Relaxed crystal structures

Li3Al2(PO4)3 (C2), relaxed in r2SCAN:
{"group": "C2", "cell": {"a": 14.799, "b": 7.389, "c": 4.712, "beta": 108.65}, "sites": [["Li", "2a", 0, 0, 0], ["Li", "4c", 0.8487, -0.012, 0.3514], ["Al", "4c", 0.3393, 0.0051, 0.3715], ["P", "4c", 0.8289, 0.7521, 0.8426], ["P", "2b", 0, 0.2458, 0.5], ["O", "4c", 0.8979, 0.8552, 0.7307], ["O", "4c", 0.7506, 0.8778, 0.8875], ["O", "4c", 0.7789, 0.6039, 0.6074], ["O", "4c", 0.8746, 0.6636, 0.1505], ["O", "4c", 0.0691, 0.3739, 0.4032], ["O", "4c", 0.0598, 0.1312, 0.7594]]}

Li3Al2(PO4)3 (C2), relaxed in r2SCAN:
{"group": "C2", "cell": {"a": 6.567, "b": 22.037, "c": 4.683, "beta": 133.99}, "sites": [["P", "2a", 0, 0, 0], ["P", "2a", 0, 0.6686, 0], ["P", "2a", 0, 0.3307, 0], ["Al", "2b", 0, 0.5841, 0.5], ["Al", "2b", 0, 0.9137, 0.5], ["Li", "2b", 0, 0.253, 0.5], ["Li", "2b", 0, 0.7596, 0.5], ["Li", "2a", 0, 0.2017, 0], ["O", "4c", 0.2304, 0.0404, 0.093], ["O", "4c", 0.8667, 0.9608, 0.6378], ["O", "4c", 0.7109, 0.2061, 0.0315], ["O", "4c", 0.3438, 0.1284, 0.623], ["O", "4c", 0.7234, 0.8718, 0.0723], ["O", "4c", 0.3327, 0.7892, 0.6369]]}

Li3Al2(PO4)3 (P1), relaxed in r2SCAN:
{"group": "P1", "cell": {"a": 4.681, "b": 4.726, "c": 11.569, "alpha": 102.95, "beta": 100.54, "gamma": 91.62}, "sites": [["P", "1a", 0, 0, 0], ["P", "1a", 0.6374, 0.6583, 0.3368], ["P", "1a", 0.3111, 0.3237, 0.6628], ["Al", "1a", 0.0583, 0.5878, 0.1674], ["Al", "1a", 0.4185, 0.905, 0.8276], ["Li", "1a", 0.7374, 0.2512, 0.5083], ["Li", "1a", 0.2017, 0.7491, 0.5247], ["Li", "1a", 0.2265, 0.1342, 0.3935], ["O", "1a", 0.1714, 0.277, 0.0816], ["O", "1a", 0.8974, 0.8152, 0.0801], ["O", "1a", 0.1963, 0.8244, 0.9238], ["O", "1a", 0.7366, 0.088, 0.9205], ["O", "1a", 0.8608, 0.9016, 0.4139], ["O", "1a", 0.5052, 0.472, 0.4081], ["O", "1a", 0.799, 0.4733, 0.2437], ["O", "1a", 0.3689, 0.7907, 0.269], ["O", "1a", 0.5237, 0.5814, 0.7416], ["O", "1a", 0.2252, 0.1359, 0.7468], ["O", "1a", 0.4392, 0.1136, 0.5671], ["O", "1a", 0.0605, 0.4621, 0.5976]]}

AlPO4 (P-42m), relaxed in r2SCAN:
{"group": "P-42m", "cell": {"a": 4.042, "c": 4.346}, "sites": [["P", "1a", 0, 0, 0], ["Al", "1d", 0.5, 0.5, 0], ["O", "4n", 0.2257, 0.2257, 0.1947]]}
